Relaxed structures: Pm-3m FeCo(110) on P21/c Pb2O3(100)

4 cells of FeCo(110) on 1 of Pb2O3(100), with [001] along [010]; the film is strained by +0.1% and −2.2% in the plane and +1.2% along its normal. The learned potential PET-MAD placed the film on the substrate, for up to three pairs of terminations. DFT then relaxed up to 6 Å on each side of the interface, with the rest of the substrate held and the rest of the film rigid, and the same atoms of each slab alone.

The interface (24 Co, 24 Fe, 48 O and 32 Pb atoms), relaxed in r2SCAN+rVV10:
128
Lattice="5.6587 0 0 0 7.8235 0 0 0 51.84" pbc="T T F"
Pb 4.217 3.003 6.675
Pb 4.272 6.915 6.675
O 0.538 3.888 6.79
O 2.291 7.802 6.786
O 5.07 1.151 7.889
O 3.422 5.063 7.889
Pb 1.425 0.432 8.571
Pb 1.407 4.344 8.571
O 2.553 2.39 8.732
O 0.28 6.3 8.738
O 5.294 3.634 9.815
O 3.198 7.547 9.814
Pb 4.268 1.659 9.909
Pb 4.219 5.57 9.91
O 0.564 0.9 10.523
O 2.264 4.809 10.524
O 3.547 2.048 11.852
O 4.94 5.96 11.852
Pb 1.359 2.694 11.981
Pb 1.47 6.606 11.981
Pb 4.188 0.368 13.527
Pb 4.3 4.28 13.527
O 0.718 1.014 13.656
O 2.111 4.926 13.656
O 3.346 2.185 14.9
O 5.142 6.097 14.9
Pb 1.439 1.354 15.613
Pb 1.39 5.266 15.613
O 0.381 3.303 15.769
O 2.448 7.215 15.769
O 5.278 0.712 16.698
O 3.211 4.623 16.698
Pb 4.219 2.66 16.854
Pb 4.269 6.572 16.854
O 2.313 1.829 17.567
O 0.516 5.741 17.567
O 4.94 3 18.811
O 3.547 6.912 18.811
Pb 1.47 3.647 18.94
Pb 1.359 7.558 18.94
Pb 4.3 1.32 20.486
Pb 4.188 5.232 20.486
O 2.111 1.966 20.615
O 0.718 5.878 20.615
O 5.142 3.138 21.859
O 3.346 7.049 21.859
Pb 1.39 2.307 22.572
Pb 1.439 6.218 22.572
O 0.381 0.343 22.727
O 2.448 4.255 22.727
O 3.211 1.664 23.657
O 5.278 5.576 23.657
Pb 4.269 3.613 23.813
Pb 4.219 7.524 23.813
O 0.516 2.781 24.526
O 2.313 6.693 24.526
O 4.94 0.041 25.77
O 3.547 3.953 25.77
Pb 1.47 0.687 25.898
Pb 1.359 4.599 25.898
Pb 4.188 2.272 27.445
Pb 4.3 6.184 27.445
O 0.718 2.919 27.574
O 2.111 6.83 27.574
O 4.937 0.075 29.014
O 3.551 3.983 29.016
Pb 1.541 3.363 29.454
Pb 1.287 7.273 29.454
O 2.33 1.333 29.561
O 0.497 5.243 29.553
O 5.605 2.5 30.835
O 2.884 6.417 30.836
Pb 4.064 0.688 31.027
Pb 4.429 4.602 31.026
O 2.22 3.707 31.585
O 0.606 7.609 31.584
Pb 1.25 1.887 32.469
Pb 1.59 5.801 32.474
O 4.271 3.657 33.84
O 4.222 7.57 33.84
Fe 0.048 3.556 35.036
Fe 2.795 3.557 35.01
Fe 0.039 7.469 35.01
Fe 2.788 7.468 35.037
Co 1.416 1.605 35.107
Co 4.243 1.591 35.058
Co 1.42 5.517 35.108
Co 4.251 5.502 35.059
Fe 2.841 1.601 37.038
Fe 5.653 1.6 37.037
Co 1.421 3.557 37.045
Co 4.246 3.555 37.045
Fe 2.841 5.512 37.037
Fe 5.653 5.513 37.039
Co 1.415 7.469 37.046
Co 4.248 7.467 37.045
Co 1.417 1.6 39.054
Co 4.248 1.6 39.052
Fe 0.005 3.557 39.059
Fe 2.831 3.556 39.06
Co 1.419 5.512 39.054
Co 4.247 5.512 39.052
Fe 0.004 7.468 39.06
Fe 2.831 7.468 39.059
Fe 0.003 1.597 41.061
Fe 2.833 1.597 41.061
Co 1.418 3.553 41.061
Co 4.247 3.553 41.061
Fe 0.003 5.509 41.061
Fe 2.833 5.509 41.061
Co 1.418 7.465 41.061
Co 4.247 7.465 41.061
Co 1.418 1.597 43.084
Co 4.247 1.597 43.084
Fe 0.003 3.553 43.084
Fe 2.833 3.553 43.084
Co 1.418 5.509 43.084
Co 4.247 5.509 43.084
Fe 0.003 7.465 43.084
Fe 2.833 7.465 43.084
Fe 0.003 1.597 45.107
Fe 2.833 1.597 45.107
Co 1.418 3.553 45.107
Co 4.247 3.553 45.107
Fe 0.003 5.509 45.107
Fe 2.833 5.509 45.107
Co 1.418 7.465 45.107
Co 4.247 7.465 45.107

The strained slab of Pm-3m FeCo(110) alone (24 Co and 24 Fe atoms), relaxed in r2SCAN+rVV10:
48
Lattice="5.6587 0 0 0 7.8235 0 0 0 24" pbc="T T F"
Fe 2.826 2.007 6.972
Fe 5.655 2.007 6.972
Fe 2.826 5.919 6.972
Fe 5.655 5.919 6.972
Co 1.411 0.051 7.089
Co 4.24 0.051 7.089
Co 1.411 3.963 7.089
Co 4.24 3.963 7.089
Fe 2.826 0.051 8.986
Fe 5.655 0.051 8.986
Co 1.411 2.007 9.007
Co 4.24 2.007 9.007
Fe 2.826 3.963 8.986
Fe 5.655 3.963 8.986
Co 1.411 5.919 9.007
Co 4.24 5.919 9.007
Co 1.411 0.051 11.012
Co 4.24 0.051 11.012
Fe 2.826 2.007 11.009
Fe 5.655 2.007 11.009
Co 1.411 3.963 11.012
Co 4.24 3.963 11.012
Fe 2.826 5.918 11.009
Fe 5.655 5.918 11.009
Fe 2.826 0.051 13.012
Fe 5.655 0.051 13.012
Co 1.411 2.007 13.012
Co 4.24 2.007 13.012
Fe 2.826 3.962 13.012
Fe 5.655 3.962 13.012
Co 1.411 5.918 13.012
Co 4.24 5.918 13.012
Co 1.411 0.051 15.035
Co 4.24 0.051 15.035
Fe 2.826 2.007 15.035
Fe 5.655 2.007 15.035
Co 1.411 3.962 15.035
Co 4.24 3.962 15.035
Fe 2.826 5.918 15.035
Fe 5.655 5.918 15.035
Fe 2.826 0.051 17.058
Fe 5.655 0.051 17.058
Co 1.411 2.007 17.058
Co 4.24 2.007 17.058
Fe 2.826 3.962 17.058
Fe 5.655 3.962 17.058
Co 1.411 5.918 17.058
Co 4.24 5.918 17.058
